Relaxed surfaces of Ag3Pd4 (C2/m)

Miller indices refer to the conventional cell with roughly a = 9.4 Å, b = 2.8 Å, c = 8.5 Å, beta = 95.8°. A slab's termination, or an adsorbate's site, needn't be the most stable one. Unless it was free, the lattice is the bulk crystal's, which may come from another functional.

A (40-1) slab (12 Ag and 16 Pd atoms), relaxed in r2SCAN:
28
Lattice="2.8112 0 0 1.4056 17.0694 0 0 0 21.3658" pbc="T T F"
Ag 2.811 0.007 7.089
Ag 2.811 14.518 7.073
Ag 1.406 2.561 7.157
Pd 2.811 5.004 7.335
Pd 2.811 9.709 7.344
Pd 1.406 12.061 7.27
Pd 1.406 7.358 7.363
Pd 1.406 0.809 9.38
Pd 2.811 13.046 9.441
Pd 1.406 15.452 9.365
Pd 2.811 3.244 9.502
Ag 1.406 5.686 9.647
Ag 1.406 10.606 9.637
Ag 2.811 8.143 9.677
Ag 2.811 1.621 11.719
Ag 1.406 13.77 11.729
Ag 2.811 16.233 11.689
Pd 1.406 4.063 11.863
Pd 2.811 11.33 11.925
Pd 2.811 6.498 11.985
Pd 1.406 8.924 12.001
Pd 1.406 2.302 14.03
Pd 2.811 14.667 14.022
Pd 1.406 17.018 14.003
Pd 1.406 12.315 14.096
Ag 2.811 4.746 14.209
Ag 1.406 7.3 14.277
Ag 2.811 9.858 14.293

A (40-1) slab with H added as an adsorbate (36 Ag, 1 H and 48 Pd atoms), relaxed in r2SCAN with the first 42 atoms held:
85
Lattice="8.4335 0 0 1.4056 17.0694 0 0 0 21.3658" pbc="T T F"
Ag 0 0.007 5.839
Ag 2.811 0.007 5.839
Ag 5.622 0.007 5.839
Ag 2.811 14.518 5.823
Ag 5.622 14.518 5.823
Ag 8.433 14.518 5.823
Ag 1.406 2.561 5.907
Ag 4.217 2.561 5.907
Ag 7.028 2.561 5.907
Pd 1.406 12.061 6.02
Pd 4.217 12.061 6.02
Pd 7.028 12.061 6.02
Pd 2.811 5.004 6.085
Pd 5.622 5.004 6.085
Pd 8.433 5.004 6.085
Pd 1.406 7.358 6.113
Pd 4.217 7.358 6.113
Pd 7.028 7.358 6.113
Pd 2.811 9.709 6.094
Pd 5.622 9.709 6.094
Pd 8.433 9.709 6.094
Pd 1.406 0.809 8.13
Pd 4.217 0.809 8.13
Pd 7.028 0.809 8.13
Pd 1.406 15.452 8.115
Pd 4.217 15.452 8.115
Pd 7.028 15.452 8.115
Pd 2.811 13.046 8.191
Pd 5.622 13.046 8.191
Pd 8.433 13.046 8.191
Pd 2.811 3.244 8.252
Pd 5.622 3.244 8.252
Pd 8.433 3.244 8.252
Ag 1.406 5.686 8.397
Ag 4.217 5.686 8.397
Ag 7.028 5.686 8.397
Ag 2.811 8.143 8.427
Ag 5.622 8.143 8.427
Ag 8.433 8.143 8.427
Ag 1.406 10.606 8.387
Ag 4.217 10.606 8.387
Ag 7.028 10.606 8.387
Ag 2.811 16.24 10.442
Ag 5.622 16.24 10.438
Ag 8.433 16.24 10.438
Ag 2.811 1.626 10.467
Ag 5.623 1.626 10.466
Ag 8.433 1.626 10.468
Ag 1.405 13.776 10.491
Ag 4.216 13.776 10.492
Ag 7.027 13.777 10.478
Pd 1.407 4.07 10.619
Pd 4.219 4.071 10.618
Pd 7.03 4.07 10.619
Pd 2.812 6.503 10.739
Pd 5.623 6.503 10.739
Pd 8.435 6.503 10.74
Pd 2.81 11.338 10.673
Pd 5.624 11.331 10.666
Pd 8.43 11.331 10.666
Pd 1.406 8.925 10.752
Pd 4.217 8.926 10.751
Pd 7.028 8.922 10.754
Pd 1.402 17.028 12.749
Pd 4.22 17.029 12.748
Pd 7.029 17.034 12.746
Pd 1.405 2.312 12.773
Pd 4.218 2.316 12.771
Pd 7.027 2.316 12.773
Pd 7.028 12.321 12.835
Pd 2.811 14.709 12.806
Pd 5.637 14.689 12.774
Pd 8.421 14.689 12.775
Pd 1.37 12.304 12.863
Pd 4.253 12.305 12.862
Ag 2.812 4.754 12.965
Ag 5.624 4.754 12.966
Ag 8.436 4.753 12.967
Ag 1.407 7.303 13.035
Ag 4.218 7.303 13.034
Ag 7.029 7.297 13.037
Ag 5.628 9.85 13.038
Ag 8.429 9.85 13.038
Ag 2.812 9.855 13.039
H 2.812 13.038 13.574

A (40-1) slab with H added as an adsorbate (36 Ag, 1 H and 48 Pd atoms), relaxed in r2SCAN with the first 42 atoms held:
85
Lattice="8.4335 0 0 1.4056 17.0694 0 0 0 21.3658" pbc="T T F"
Ag 0 0.007 5.839
Ag 2.811 0.007 5.839
Ag 5.622 0.007 5.839
Ag 2.811 14.518 5.823
Ag 5.622 14.518 5.823
Ag 8.433 14.518 5.823
Ag 1.406 2.561 5.907
Ag 4.217 2.561 5.907
Ag 7.028 2.561 5.907
Pd 1.406 12.061 6.02
Pd 4.217 12.061 6.02
Pd 7.028 12.061 6.02
Pd 2.811 5.004 6.085
Pd 5.622 5.004 6.085
Pd 8.433 5.004 6.085
Pd 1.406 7.358 6.113
Pd 4.217 7.358 6.113
Pd 7.028 7.358 6.113
Pd 2.811 9.709 6.094
Pd 5.622 9.709 6.094
Pd 8.433 9.709 6.094
Pd 1.406 0.809 8.13
Pd 4.217 0.809 8.13
Pd 7.028 0.809 8.13
Pd 1.406 15.452 8.115
Pd 4.217 15.452 8.115
Pd 7.028 15.452 8.115
Pd 2.811 13.046 8.191
Pd 5.622 13.046 8.191
Pd 8.433 13.046 8.191
Pd 2.811 3.244 8.252
Pd 5.622 3.244 8.252
Pd 8.433 3.244 8.252
Ag 1.406 5.686 8.397
Ag 4.217 5.686 8.397
Ag 7.028 5.686 8.397
Ag 2.811 8.143 8.427
Ag 5.622 8.143 8.427
Ag 8.433 8.143 8.427
Ag 1.406 10.606 8.387
Ag 4.217 10.606 8.387
Ag 7.028 10.606 8.387
Ag 2.811 16.237 10.448
Ag 5.621 16.237 10.448
Ag 8.433 16.233 10.442
Ag 2.811 1.631 10.498
Ag 5.623 1.623 10.471
Ag 8.433 1.623 10.471
Ag 1.405 13.771 10.481
Ag 4.216 13.775 10.482
Ag 7.027 13.772 10.482
Pd 1.403 4.075 10.615
Pd 4.222 4.074 10.615
Pd 7.029 4.066 10.618
Pd 2.812 6.506 10.742
Pd 5.625 6.504 10.742
Pd 8.433 6.505 10.742
Pd 2.81 11.331 10.676
Pd 5.62 11.331 10.675
Pd 8.432 11.329 10.675
Pd 1.406 8.926 10.755
Pd 4.216 8.927 10.756
Pd 7.028 8.926 10.754
Pd 1.364 2.315 12.823
Pd 4.257 2.315 12.823
Pd 7.028 2.299 12.78
Pd 1.404 12.31 12.849
Pd 4.217 12.316 12.845
Pd 7.029 12.311 12.849
Pd 2.808 14.664 12.782
Pd 5.629 14.665 12.783
Pd 8.434 14.653 12.781
Pd 4.218 16.979 12.81
Pd 7.04 17.004 12.762
Pd 9.827 17.004 12.761
Ag 2.812 4.754 12.957
Ag 5.629 4.761 12.963
Ag 8.429 4.761 12.963
Ag 1.406 7.306 13.039
Ag 4.217 7.306 13.039
Ag 7.028 7.312 13.04
Ag 2.812 9.86 13.05
Ag 5.622 9.861 13.05
Ag 8.434 9.859 13.051
H 2.813 1.557 13.52

A (40-1) slab with S added as an adsorbate (36 Ag, 48 Pd and 1 S atoms), relaxed in r2SCAN with the first 42 atoms held:
85
Lattice="8.4335 0 0 1.4056 17.0694 0 0 0 21.3658" pbc="T T F"
Ag 0 0.007 5.839
Ag 2.811 0.007 5.839
Ag 5.622 0.007 5.839
Ag 2.811 14.518 5.823
Ag 5.622 14.518 5.823
Ag 8.433 14.518 5.823
Ag 1.406 2.561 5.907
Ag 4.217 2.561 5.907
Ag 7.028 2.561 5.907
Pd 1.406 12.061 6.02
Pd 4.217 12.061 6.02
Pd 7.028 12.061 6.02
Pd 2.811 5.004 6.085
Pd 5.622 5.004 6.085
Pd 8.433 5.004 6.085
Pd 1.406 7.358 6.113
Pd 4.217 7.358 6.113
Pd 7.028 7.358 6.113
Pd 2.811 9.709 6.094
Pd 5.622 9.709 6.094
Pd 8.433 9.709 6.094
Pd 1.406 0.809 8.13
Pd 4.217 0.809 8.13
Pd 7.028 0.809 8.13
Pd 1.406 15.452 8.115
Pd 4.217 15.452 8.115
Pd 7.028 15.452 8.115
Pd 2.811 13.046 8.191
Pd 5.622 13.046 8.191
Pd 8.433 13.046 8.191
Pd 2.811 3.244 8.252
Pd 5.622 3.244 8.252
Pd 8.433 3.244 8.252
Ag 1.406 5.686 8.397
Ag 4.217 5.686 8.397
Ag 7.028 5.686 8.397
Ag 2.811 8.143 8.427
Ag 5.622 8.143 8.427
Ag 8.433 8.143 8.427
Ag 1.406 10.606 8.387
Ag 4.217 10.606 8.387
Ag 7.028 10.606 8.387
Ag 2.811 16.244 10.437
Ag 5.622 16.235 10.439
Ag 8.433 16.235 10.439
Ag 2.812 1.631 10.466
Ag 5.623 1.626 10.464
Ag 8.432 1.63 10.467
Ag 1.407 13.772 10.51
Ag 4.215 13.773 10.51
Ag 7.027 13.772 10.483
Pd 1.405 4.073 10.62
Pd 4.219 4.072 10.616
Pd 7.029 4.071 10.621
Pd 2.811 6.505 10.74
Pd 5.623 6.498 10.738
Pd 8.433 6.499 10.739
Pd 2.81 11.335 10.661
Pd 5.62 11.327 10.678
Pd 8.432 11.327 10.677
Pd 1.404 8.921 10.752
Pd 4.216 8.922 10.753
Pd 7.027 8.914 10.755
Pd 7.028 17.046 12.744
Pd 4.23 17.056 12.742
Pd 9.826 17.051 12.744
Pd 1.404 2.326 12.778
Pd 4.221 2.325 12.774
Pd 7.022 2.323 12.777
Pd 7.027 12.287 12.829
Pd 5.653 14.693 12.793
Pd 8.405 14.691 12.793
Pd 1.329 12.244 12.898
Pd 4.289 12.244 12.898
Pd 2.814 14.788 12.867
Ag 8.434 4.75 12.973
Ag 2.812 4.752 12.967
Ag 5.623 4.753 12.972
Ag 1.405 7.282 13.04
Ag 4.217 7.284 13.039
Ag 7.029 7.276 13.044
Ag 2.811 9.813 13.033
Ag 5.635 9.805 13.047
Ag 8.42 9.805 13.047
S 2.809 13.099 14.323

A (40-1) slab with S added as an adsorbate (36 Ag, 48 Pd and 1 S atoms), relaxed in r2SCAN with the first 42 atoms held:
85
Lattice="8.4335 0 0 1.4056 17.0694 0 0 0 21.3658" pbc="T T F"
Ag 0 0.007 5.839
Ag 2.811 0.007 5.839
Ag 5.622 0.007 5.839
Ag 2.811 14.518 5.823
Ag 5.622 14.518 5.823
Ag 8.433 14.518 5.823
Ag 1.406 2.561 5.907
Ag 4.217 2.561 5.907
Ag 7.028 2.561 5.907
Pd 1.406 12.061 6.02
Pd 4.217 12.061 6.02
Pd 7.028 12.061 6.02
Pd 2.811 5.004 6.085
Pd 5.622 5.004 6.085
Pd 8.433 5.004 6.085
Pd 1.406 7.358 6.113
Pd 4.217 7.358 6.113
Pd 7.028 7.358 6.113
Pd 2.811 9.709 6.094
Pd 5.622 9.709 6.094
Pd 8.433 9.709 6.094
Pd 1.406 0.809 8.13
Pd 4.217 0.809 8.13
Pd 7.028 0.809 8.13
Pd 1.406 15.452 8.115
Pd 4.217 15.452 8.115
Pd 7.028 15.452 8.115
Pd 2.811 13.046 8.191
Pd 5.622 13.046 8.191
Pd 8.433 13.046 8.191
Pd 2.811 3.244 8.252
Pd 5.622 3.244 8.252
Pd 8.433 3.244 8.252
Ag 1.406 5.686 8.397
Ag 4.217 5.686 8.397
Ag 7.028 5.686 8.397
Ag 2.811 8.143 8.427
Ag 5.622 8.143 8.427
Ag 8.433 8.143 8.427
Ag 1.406 10.606 8.387
Ag 4.217 10.606 8.387
Ag 7.028 10.606 8.387
Ag 5.622 16.239 10.434
Ag 2.813 1.633 10.464
Ag 5.621 1.631 10.466
Ag 8.434 1.628 10.467
Ag 1.404 13.773 10.506
Ag 4.214 13.77 10.487
Ag 7.028 13.769 10.488
Ag 2.811 16.238 10.454
Ag 8.432 16.238 10.454
Pd 1.405 4.074 10.618
Pd 4.22 4.078 10.616
Pd 7.03 4.072 10.62
Pd 2.811 6.504 10.74
Pd 5.624 6.501 10.739
Pd 8.434 6.503 10.742
Pd 2.814 11.328 10.669
Pd 5.622 11.325 10.66
Pd 8.428 11.326 10.67
Pd 1.405 8.924 10.751
Pd 4.216 8.917 10.754
Pd 7.028 8.915 10.754
Pd 2.822 0 12.747
Pd 5.61 0 12.749
Pd 1.407 2.329 12.772
Pd 7.025 2.329 12.774
Pd 4.215 2.353 12.77
Pd 4.238 12.288 12.84
Pd 7.007 12.288 12.842
Pd 5.622 14.688 12.764
Pd 1.405 17.065 12.769
Pd 1.406 12.203 12.86
Pd 2.928 14.734 12.894
Pd 8.316 14.733 12.89
Ag 2.81 4.765 12.969
Ag 5.625 4.763 12.973
Ag 8.434 4.759 12.971
Ag 1.406 7.29 13.042
Ag 4.22 7.291 13.043
Ag 7.026 7.291 13.045
Ag 2.824 9.81 13.042
Ag 5.623 9.836 13.039
Ag 8.421 9.811 13.045
S 1.403 13.901 14.273

A (203) slab (12 Ag and 16 Pd atoms), relaxed in r2SCAN:
28
Lattice="2.8112 0 0 -1.4056 17.1318 0 0 0 21.3941" pbc="T T F"
Ag 1.406 8.956 7.149
Ag 1.406 13.896 7.118
Ag 1.406 4.038 7.225
Pd 0 1.586 7.332
Pd 0 6.5 7.304
Pd 0 11.402 7.282
Pd 0 16.333 7.358
Pd 1.406 5.678 9.533
Ag 0 8.132 9.543
Pd 1.406 10.578 9.514
Ag 0 13.066 9.473
Ag 1.406 0.83 9.612
Pd 0 3.269 9.583
Pd 1.406 15.491 9.577
Pd 0 9.775 11.811
Ag 1.406 12.214 11.782
Pd 0 14.685 11.817
Pd 1.406 2.466 11.88
Ag 0 4.912 11.851
Pd 1.406 7.366 11.861
Ag 1.406 17.109 11.921
Pd 1.406 13.843 14.036
Pd 0 1.642 14.112
Pd 0 6.544 14.09
Pd 0 11.458 14.062
Ag 1.406 4.088 14.245
Ag 1.406 9.006 14.169
Ag 0 16.279 14.276

A (203) slab with H added as an adsorbate (36 Ag, 1 H and 48 Pd atoms), relaxed in r2SCAN with the first 42 atoms held:
85
Lattice="8.4335 0 0 -1.4056 17.1318 0 0 0 21.3941" pbc="T T F"
Ag 1.406 8.956 5.899
Ag 4.217 8.956 5.899
Ag 7.028 8.956 5.899
Ag 1.406 13.896 5.868
Ag 4.217 13.896 5.868
Ag 7.028 13.896 5.868
Ag 1.406 4.038 5.975
Ag 4.217 4.038 5.975
Ag 7.028 4.038 5.975
Pd 0 11.402 6.032
Pd 2.811 11.402 6.032
Pd 5.622 11.402 6.032
Pd 0 1.586 6.082
Pd 2.811 1.586 6.082
Pd 5.622 1.586 6.082
Pd 0 6.5 6.054
Pd 2.811 6.5 6.054
Pd 5.622 6.5 6.054
Pd 0 16.333 6.108
Pd 2.811 16.333 6.108
Pd 5.622 16.333 6.108
Ag 0 13.066 8.223
Ag 2.811 13.066 8.223
Ag 5.622 13.066 8.223
Pd 0 3.269 8.333
Pd 2.811 3.269 8.333
Pd 5.622 3.269 8.333
Pd 1.406 5.678 8.283
Pd 4.217 5.678 8.283
Pd 7.028 5.678 8.283
Ag 0 8.132 8.293
Ag 2.811 8.132 8.293
Ag 5.622 8.132 8.293
Pd 1.406 10.578 8.264
Pd 4.217 10.578 8.264
Pd 7.028 10.578 8.264
Pd 1.406 15.491 8.327
Pd 4.217 15.491 8.327
Pd 7.028 15.491 8.327
Ag 1.406 0.83 8.362
Ag 4.217 0.83 8.362
Ag 7.028 0.83 8.362
Ag 1.404 12.22 10.541
Ag 4.216 12.225 10.525
Ag 7.027 12.22 10.541
Pd 1.405 2.469 10.628
Pd 4.216 2.47 10.627
Pd 7.028 2.47 10.627
Ag 0 4.914 10.599
Ag 2.811 4.914 10.598
Ag 5.623 4.914 10.598
Pd 1.404 7.365 10.604
Pd 4.216 7.363 10.604
Pd 7.027 7.365 10.605
Pd 0.001 9.775 10.556
Pd 2.813 9.778 10.558
Pd 5.621 9.778 10.558
Pd -0.001 14.689 10.576
Pd 2.81 14.695 10.568
Pd 5.623 14.695 10.568
Ag -1.405 17.116 10.669
Ag 1.404 17.116 10.67
Ag 4.216 17.119 10.667
Pd 0 6.547 12.834
Pd 2.811 6.545 12.834
Pd 5.622 6.545 12.834
Pd -0.002 11.428 12.824
Pd 2.827 11.446 12.799
Pd 5.604 11.445 12.799
Pd 1.436 13.867 12.808
Pd 4.217 13.851 12.778
Pd 6.998 13.866 12.809
Pd -0.001 1.653 12.859
Pd 2.812 1.653 12.859
Pd 5.623 1.658 12.859
Ag 1.408 8.999 12.906
Ag 4.217 8.994 12.91
Ag 7.026 8.998 12.906
Ag 1.406 4.095 12.986
Ag 4.217 4.096 12.987
Ag 7.029 4.096 12.987
Ag 0 16.301 13.028
Ag 2.818 16.302 13.021
Ag 5.616 16.302 13.022
H 0.001 13.111 13.521

A (203) slab with H added as an adsorbate (36 Ag, 1 H and 48 Pd atoms), relaxed in r2SCAN with the first 42 atoms held:
85
Lattice="8.4335 0 0 -1.4056 17.1318 0 0 0 21.3941" pbc="T T F"
Ag 1.406 8.956 5.899
Ag 4.217 8.956 5.899
Ag 7.028 8.956 5.899
Ag 1.406 13.896 5.868
Ag 4.217 13.896 5.868
Ag 7.028 13.896 5.868
Ag 1.406 4.038 5.975
Ag 4.217 4.038 5.975
Ag 7.028 4.038 5.975
Pd 0 11.402 6.032
Pd 2.811 11.402 6.032
Pd 5.622 11.402 6.032
Pd 0 1.586 6.082
Pd 2.811 1.586 6.082
Pd 5.622 1.586 6.082
Pd 0 6.5 6.054
Pd 2.811 6.5 6.054
Pd 5.622 6.5 6.054
Pd 0 16.333 6.108
Pd 2.811 16.333 6.108
Pd 5.622 16.333 6.108
Ag 0 13.066 8.223
Ag 2.811 13.066 8.223
Ag 5.622 13.066 8.223
Pd 0 3.269 8.333
Pd 2.811 3.269 8.333
Pd 5.622 3.269 8.333
Pd 1.406 5.678 8.283
Pd 4.217 5.678 8.283
Pd 7.028 5.678 8.283
Ag 0 8.132 8.293
Ag 2.811 8.132 8.293
Ag 5.622 8.132 8.293
Pd 1.406 10.578 8.264
Pd 4.217 10.578 8.264
Pd 7.028 10.578 8.264
Pd 1.406 15.491 8.327
Pd 4.217 15.491 8.327
Pd 7.028 15.491 8.327
Ag 1.406 0.83 8.362
Ag 4.217 0.83 8.362
Ag 7.028 0.83 8.362
Ag 1.404 12.22 10.531
Ag 4.216 12.219 10.532
Ag 7.026 12.219 10.532
Pd 1.405 2.471 10.637
Pd 4.217 2.467 10.631
Pd 7.027 2.468 10.631
Ag -0.001 4.912 10.598
Ag 2.813 4.911 10.598
Ag 5.622 4.916 10.601
Pd 1.405 7.356 10.607
Pd 4.217 7.366 10.614
Pd 7.025 7.366 10.613
Pd 0.001 9.781 10.562
Pd 2.811 9.78 10.561
Pd 5.623 9.78 10.559
Pd -0.001 14.689 10.57
Pd 2.81 14.689 10.57
Pd 5.622 14.688 10.57
Ag 1.404 17.115 10.672
Ag 4.216 17.113 10.672
Ag 7.027 17.115 10.673
Pd 0 11.46 12.805
Pd 2.809 11.461 12.805
Pd 5.621 11.466 12.807
Pd 4.216 13.849 12.786
Pd 1.406 13.85 12.786
Pd 7.028 13.85 12.787
Pd -0.002 1.64 12.868
Pd 2.812 1.64 12.868
Pd 5.622 1.638 12.869
Pd -0.026 6.551 12.862
Pd 2.836 6.551 12.861
Pd 5.621 6.551 12.852
Ag 1.406 9.012 12.911
Ag 4.221 9.02 12.91
Ag 7.025 9.02 12.909
Ag 1.405 4.069 13.012
Ag 4.224 4.079 12.986
Ag 7.02 4.079 12.987
Ag 0 16.283 13.031
Ag 2.812 16.281 13.032
Ag 5.622 16.28 13.033
H 1.405 6.116 13.719

A (203) slab with H added as an adsorbate (36 Ag, 1 H and 48 Pd atoms), relaxed in r2SCAN with the first 42 atoms held:
85
Lattice="8.4335 0 0 -1.4056 17.1318 0 0 0 21.3941" pbc="T T F"
Ag 1.406 8.956 5.899
Ag 4.217 8.956 5.899
Ag 7.028 8.956 5.899
Ag 1.406 13.896 5.868
Ag 4.217 13.896 5.868
Ag 7.028 13.896 5.868
Ag 1.406 4.038 5.975
Ag 4.217 4.038 5.975
Ag 7.028 4.038 5.975
Pd 0 11.402 6.032
Pd 2.811 11.402 6.032
Pd 5.622 11.402 6.032
Pd 0 1.586 6.082
Pd 2.811 1.586 6.082
Pd 5.622 1.586 6.082
Pd 0 6.5 6.054
Pd 2.811 6.5 6.054
Pd 5.622 6.5 6.054
Pd 0 16.333 6.108
Pd 2.811 16.333 6.108
Pd 5.622 16.333 6.108
Ag 0 13.066 8.223
Ag 2.811 13.066 8.223
Ag 5.622 13.066 8.223
Pd 0 3.269 8.333
Pd 2.811 3.269 8.333
Pd 5.622 3.269 8.333
Pd 1.406 5.678 8.283
Pd 4.217 5.678 8.283
Pd 7.028 5.678 8.283
Ag 0 8.132 8.293
Ag 2.811 8.132 8.293
Ag 5.622 8.132 8.293
Pd 1.406 10.578 8.264
Pd 4.217 10.578 8.264
Pd 7.028 10.578 8.264
Pd 1.406 15.491 8.327
Pd 4.217 15.491 8.327
Pd 7.028 15.491 8.327
Ag 1.406 0.83 8.362
Ag 4.217 0.83 8.362
Ag 7.028 0.83 8.362
Ag 4.216 12.223 10.529
Ag 7.028 12.223 10.528
Pd 1.406 2.472 10.629
Pd 4.216 2.472 10.628
Pd 7.028 2.472 10.629
Ag 0 4.917 10.6
Ag 2.811 4.917 10.6
Ag 5.623 4.916 10.599
Pd 1.405 7.367 10.606
Pd 4.217 7.366 10.605
Pd 7.026 7.366 10.605
Pd -0.003 9.779 10.553
Pd 2.816 9.779 10.553
Pd 5.623 9.783 10.557
Ag 1.405 12.219 10.554
Pd -0.001 14.696 10.568
Pd 2.812 14.696 10.568
Pd 5.622 14.694 10.564
Ag 1.406 17.118 10.67
Ag 4.217 17.12 10.67
Ag 7.027 17.12 10.669
Pd 5.622 6.549 12.836
Pd 0 6.555 12.837
Pd 2.812 6.555 12.836
Pd -0.041 11.453 12.842
Pd 2.852 11.452 12.843
Pd 5.622 11.474 12.801
Pd 1.407 13.887 12.817
Pd 4.224 13.871 12.774
Pd 7.022 13.87 12.774
Pd -0.001 1.659 12.861
Pd 2.812 1.658 12.861
Pd 5.623 1.659 12.862
Ag 1.407 9.012 12.901
Ag 4.223 9.003 12.905
Ag 7.024 9.003 12.905
Ag 1.406 4.101 12.988
Ag 4.217 4.1 12.988
Ag 7.029 4.101 12.989
Ag -0.002 16.307 13.024
Ag 2.814 16.306 13.025
Ag 5.623 16.305 13.025
H 1.406 12.229 13.504

A (203) slab with S added as an adsorbate (36 Ag, 48 Pd and 1 S atoms), relaxed in r2SCAN with the first 42 atoms held:
85
Lattice="8.4335 0 0 -1.4056 17.1318 0 0 0 21.3941" pbc="T T F"
Ag 1.406 8.956 5.899
Ag 4.217 8.956 5.899
Ag 7.028 8.956 5.899
Ag 1.406 13.896 5.868
Ag 4.217 13.896 5.868
Ag 7.028 13.896 5.868
Ag 1.406 4.038 5.975
Ag 4.217 4.038 5.975
Ag 7.028 4.038 5.975
Pd 0 11.402 6.032
Pd 2.811 11.402 6.032
Pd 5.622 11.402 6.032
Pd 0 1.586 6.082
Pd 2.811 1.586 6.082
Pd 5.622 1.586 6.082
Pd 0 6.5 6.054
Pd 2.811 6.5 6.054
Pd 5.622 6.5 6.054
Pd 0 16.333 6.108
Pd 2.811 16.333 6.108
Pd 5.622 16.333 6.108
Ag 0 13.066 8.223
Ag 2.811 13.066 8.223
Ag 5.622 13.066 8.223
Pd 0 3.269 8.333
Pd 2.811 3.269 8.333
Pd 5.622 3.269 8.333
Pd 1.406 5.678 8.283
Pd 4.217 5.678 8.283
Pd 7.028 5.678 8.283
Ag 0 8.132 8.293
Ag 2.811 8.132 8.293
Ag 5.622 8.132 8.293
Pd 1.406 10.578 8.264
Pd 4.217 10.578 8.264
Pd 7.028 10.578 8.264
Pd 1.406 15.491 8.327
Pd 4.217 15.491 8.327
Pd 7.028 15.491 8.327
Ag 1.406 0.83 8.362
Ag 4.217 0.83 8.362
Ag 7.028 0.83 8.362
Ag 4.215 12.218 10.53
Pd 1.404 2.464 10.629
Pd 4.214 2.466 10.627
Pd 7.027 2.464 10.628
Ag -0.001 4.906 10.599
Ag 2.81 4.907 10.598
Ag 5.621 4.907 10.599
Pd 1.405 7.356 10.603
Pd 4.216 7.357 10.604
Pd 7.026 7.356 10.604
Pd 0 9.758 10.553
Pd 2.812 9.774 10.565
Pd 5.622 9.775 10.566
Ag 1.404 12.217 10.552
Ag 7.028 12.217 10.551
Pd -0.002 14.69 10.58
Pd 2.803 14.688 10.586
Pd 5.625 14.687 10.585
Ag 1.404 17.114 10.671
Ag 4.215 17.114 10.667
Ag 7.026 17.113 10.67
Pd -0.002 6.525 12.838
Pd 2.814 6.527 12.838
Pd 5.616 6.528 12.838
Pd -0.001 11.322 12.832
Pd 2.838 11.43 12.816
Pd 5.593 11.433 12.818
Pd 1.452 13.894 12.849
Pd 4.213 13.861 12.772
Pd 6.972 13.897 12.847
Pd -0.003 1.658 12.862
Pd 2.81 1.658 12.862
Pd 5.62 1.661 12.861
Ag 1.418 8.952 12.911
Ag 4.216 8.977 12.912
Ag 7.015 8.953 12.911
Ag 1.405 4.088 12.992
Ag 4.216 4.089 12.996
Ag 7.025 4.09 12.994
Ag -0.001 16.332 13.04
Ag 2.82 16.324 13.031
Ag 5.609 16.325 13.032
S -0.008 12.999 14.3

A (203) slab with S added as an adsorbate (36 Ag, 48 Pd and 1 S atoms), relaxed in r2SCAN with the first 42 atoms held:
85
Lattice="8.4335 0 0 -1.4056 17.1318 0 0 0 21.3941" pbc="T T F"
Ag 1.406 8.956 5.899
Ag 4.217 8.956 5.899
Ag 7.028 8.956 5.899
Ag 1.406 13.896 5.868
Ag 4.217 13.896 5.868
Ag 7.028 13.896 5.868
Ag 1.406 4.038 5.975
Ag 4.217 4.038 5.975
Ag 7.028 4.038 5.975
Pd 0 11.402 6.032
Pd 2.811 11.402 6.032
Pd 5.622 11.402 6.032
Pd 0 1.586 6.082
Pd 2.811 1.586 6.082
Pd 5.622 1.586 6.082
Pd 0 6.5 6.054
Pd 2.811 6.5 6.054
Pd 5.622 6.5 6.054
Pd 0 16.333 6.108
Pd 2.811 16.333 6.108
Pd 5.622 16.333 6.108
Ag 0 13.066 8.223
Ag 2.811 13.066 8.223
Ag 5.622 13.066 8.223
Pd 0 3.269 8.333
Pd 2.811 3.269 8.333
Pd 5.622 3.269 8.333
Pd 1.406 5.678 8.283
Pd 4.217 5.678 8.283
Pd 7.028 5.678 8.283
Ag 0 8.132 8.293
Ag 2.811 8.132 8.293
Ag 5.622 8.132 8.293
Pd 1.406 10.578 8.264
Pd 4.217 10.578 8.264
Pd 7.028 10.578 8.264
Pd 1.406 15.491 8.327
Pd 4.217 15.491 8.327
Pd 7.028 15.491 8.327
Ag 1.406 0.83 8.362
Ag 4.217 0.83 8.362
Ag 7.028 0.83 8.362
Ag 4.215 12.216 10.537
Ag 7.028 12.216 10.537
Pd 1.404 2.462 10.63
Pd 4.214 2.463 10.629
Pd 7.027 2.465 10.628
Ag 0 4.906 10.598
Ag 2.808 4.906 10.598
Ag 5.621 4.903 10.597
Pd 1.404 7.359 10.604
Pd 4.217 7.354 10.601
Pd 7.024 7.354 10.601
Pd -0.006 9.773 10.565
Pd 2.815 9.772 10.564
Pd 5.621 9.773 10.56
Ag 1.405 12.208 10.558
Pd -0.006 14.689 10.579
Pd 2.814 14.689 10.579
Pd 5.62 14.689 10.566
Ag 1.404 17.107 10.672
Ag 4.215 17.116 10.667
Ag 7.026 17.116 10.667
Pd -0.001 6.524 12.836
Pd 2.808 6.524 12.837
Pd 5.62 6.513 12.836
Pd 5.621 11.441 12.809
Pd 1.401 13.94 12.807
Pd 4.229 13.859 12.788
Pd 7.007 13.861 12.787
Pd -0.006 1.651 12.865
Pd 2.809 1.655 12.863
Pd 5.623 1.651 12.865
Ag 4.231 8.947 12.911
Ag 7.013 8.948 12.912
Ag 1.404 8.959 12.909
Pd -0.08 11.384 12.886
Pd 2.889 11.38 12.885
Ag 1.403 4.084 12.993
Ag 4.214 4.081 12.994
Ag 7.027 4.082 12.995
Ag -0.015 16.328 13.034
Ag 2.82 16.328 13.033
Ag 5.619 16.299 13.022
S 1.407 12.28 14.288

A (11-2) slab (12 Ag and 16 Pd atoms), relaxed in r2SCAN:
28
Lattice="4.8971 0 0 -2.4336 9.851 0 0 0 21.3422" pbc="T T F"
Ag 4.063 1.415 7.122
Ag -0.819 4.268 7.139
Ag 1.643 8.413 7.172
Pd 1.601 0.026 7.281
Pd 1.601 2.833 7.284
Pd 1.625 5.631 7.314
Pd -0.804 7.074 7.306
Pd 0.81 1.42 9.513
Ag 3.285 2.819 9.489
Pd 0.826 4.219 9.547
Ag 3.295 5.647 9.542
Pd -1.61 8.467 9.537
Ag 0.843 9.824 9.495
Pd 0.837 7.02 9.564
Pd 0.026 0.005 11.778
Ag 2.465 1.378 11.801
Pd 0.037 2.806 11.795
Pd 0.053 5.605 11.829
Ag 2.483 7.052 11.847
Pd 0.039 8.41 11.806
Ag 2.475 4.206 11.854
Pd 4.135 1.394 14.028
Pd -0.767 9.803 14.036
Pd -0.738 4.192 14.058
Pd -0.738 6.999 14.061
Ag 1.682 2.757 14.204
Ag 1.697 5.61 14.22
Ag 1.683 8.464 14.171
